Relaxed surfaces of TmNiIn4 (Cmcm)

Miller indices refer to the conventional cell with roughly a = 4.4 Å, b = 16.3 Å, c = 7.2 Å. A slab's termination, or an adsorbate's site, needn't be the most stable one. Unless it was free, the lattice is the bulk crystal's, which may come from another functional.

A (112) slab (24 In, 6 Ni and 6 Tm atoms), relaxed in RPBE:
36
Lattice="8.56 0 0 -2.2689 11.3842 0 0 0 22.5476" pbc="T T F"
In 3.269 11.185 7.47
In 4.337 4.907 7.742
Ni 4.362 2.256 7.897
In 6.962 2.636 7.953
In -1.136 5.714 8.291
In -0.452 8.786 8.384
Tm 4.786 8.343 8.463
In 1.93 6.712 8.566
In 6.224 11.375 8.582
In 2.923 0.394 8.999
Tm 1.493 3.412 9.027
Ni 2.184 9.355 9.112
In 4.47 2.935 10.359
Ni 2.978 5.294 10.665
In 5.638 5.806 10.887
Tm 3.613 11.339 10.941
In 3.295 8.009 11.212
In 7.426 3.186 11.274
In 6.291 8.878 11.274
In 0.727 9.748 11.336
Tm 0.409 6.417 11.607
In 0.653 0.566 11.661
Ni 3.313 1.078 11.883
In 1.821 3.437 12.189
Ni 1.838 8.401 13.435
Tm 4.798 2.96 13.521
In 3.368 5.978 13.549
In 6.358 6.381 13.965
In 2.092 11.044 13.981
Tm -0.764 9.413 14.085
In 4.474 8.97 14.164
In 7.427 0.658 14.257
In -0.671 3.736 14.595
Ni 1.929 4.116 14.651
In 1.955 1.464 14.806
In 0.753 6.571 15.078

A (112) slab with H added as an adsorbate (1 H, 24 In, 6 Ni and 6 Tm atoms), relaxed in RPBE with the first 19 atoms held:
37
Lattice="8.56 0 0 -2.2689 11.3842 0 0 0 22.5476" pbc="T T F"
In 3.269 11.185 6.22
In 4.337 4.907 6.492
Ni 4.362 2.256 6.647
In 6.962 2.636 6.703
In -1.136 5.714 7.041
In -0.452 8.786 7.134
Tm 4.786 8.343 7.213
In 1.93 6.712 7.316
In 6.224 11.375 7.332
In 2.923 0.394 7.749
Tm 1.493 3.412 7.777
Ni 2.184 9.355 7.862
In 4.47 2.935 9.109
Ni 2.978 5.294 9.415
In 5.638 5.806 9.637
Tm 3.613 11.339 9.691
In 7.426 3.186 10.024
In 3.295 8.009 9.962
In 6.291 8.878 10.024
In 0.739 9.748 10.105
In 0.658 0.568 10.341
Tm 0.41 6.393 10.345
Ni 3.302 1.094 10.659
In 1.811 3.439 10.939
Ni 1.855 8.394 12.201
Tm 4.791 3.03 12.347
In 3.371 6.004 12.258
In 6.39 6.313 12.701
In 2.101 11.034 12.741
In 7.365 0.662 12.881
Tm -0.731 9.353 12.85
In 4.496 8.939 12.953
In -0.546 3.71 13.364
Ni 2.143 3.983 13.447
In 1.863 1.321 13.476
In 0.819 6.513 13.87
H 3.499 3.503 14.085

A (112) slab with H added as an adsorbate (1 H, 24 In, 6 Ni and 6 Tm atoms), relaxed in RPBE with the first 19 atoms held:
37
Lattice="8.56 0 0 -2.2689 11.3842 0 0 0 22.5476" pbc="T T F"
In 3.269 11.185 6.22
In 4.337 4.907 6.492
Ni 4.362 2.256 6.647
In 6.962 2.636 6.703
In -1.136 5.714 7.041
In -0.452 8.786 7.134
Tm 4.786 8.343 7.213
In 1.93 6.712 7.316
In 6.224 11.375 7.332
In 2.923 0.394 7.749
Tm 1.493 3.412 7.777
Ni 2.184 9.355 7.862
In 4.47 2.935 9.109
Ni 2.978 5.294 9.415
In 5.638 5.806 9.637
Tm 3.613 11.339 9.691
In 7.426 3.186 10.024
In 3.295 8.009 9.962
In 6.291 8.878 10.024
In 0.727 9.736 10.096
In 0.656 0.573 10.394
Tm 0.426 6.369 10.397
Ni 3.305 1.084 10.63
In 1.809 3.449 10.977
Ni 1.876 8.451 12.192
Tm 4.773 2.974 12.267
In 3.352 5.996 12.301
In 6.337 6.414 12.748
In 2.077 11.095 12.738
Tm -0.774 9.473 12.847
In 4.469 8.977 12.948
In 7.427 0.636 13.001
In 7.818 3.718 13.224
Ni 1.791 4.261 13.463
In 1.916 1.569 13.614
In 0.715 6.761 13.859
H 1.477 5.036 14.785
